Relaxed crystal structures

Sr3SnRuO7 (I4mm), relaxed in r2SCAN:
{"group": "I4mm", "cell": {"a": 3.978, "c": 20.701}, "sites": [["Sr", "2a", 0, 0, 0], ["Sr", "2a", 0, 0, 0.1812], ["Sr", "2a", 0, 0, 0.3713], ["Sn", "2a", 0, 0, 0.7826], ["Ru", "2a", 0, 0, 0.5847], ["O", "2a", 0, 0, 0.4881], ["O", "2a", 0, 0, 0.6827], ["O", "2a", 0, 0, 0.8825], ["O", "4b", 0, 0.5, 0.0863], ["O", "4b", 0, 0.5, 0.2807]]}

Sr3RuMoO7 (I4mm), relaxed in r2SCAN:
{"group": "I4mm", "cell": {"a": 3.929, "c": 20.671}, "sites": [["Sr", "2a", 0, 0, 0], ["Sr", "2a", 0, 0, 0.1752], ["Sr", "2a", 0, 0, 0.3713], ["Mo", "2a", 0, 0, 0.7802], ["Ru", "2a", 0, 0, 0.5842], ["O", "2a", 0, 0, 0.4858], ["O", "2a", 0, 0, 0.6846], ["O", "2a", 0, 0, 0.8784], ["O", "4b", 0, 0.5, 0.0873], ["O", "4b", 0, 0.5, 0.2809]]}

Sr3CoMnO7 (I4mm), relaxed in r2SCAN:
{"group": "I4mm", "cell": {"a": 3.846, "c": 19.723}, "sites": [["Sr", "2a", 0, 0, 0], ["Sr", "2a", 0, 0, 0.1779], ["Sr", "2a", 0, 0, 0.3624], ["Mn", "2a", 0, 0, 0.7769], ["Co", "2a", 0, 0, 0.5843], ["O", "2a", 0, 0, 0.4894], ["O", "2a", 0, 0, 0.6785], ["O", "2a", 0, 0, 0.8715], ["O", "4b", 0, 0.5, 0.0847], ["O", "4b", 0, 0.5, 0.2747]]}
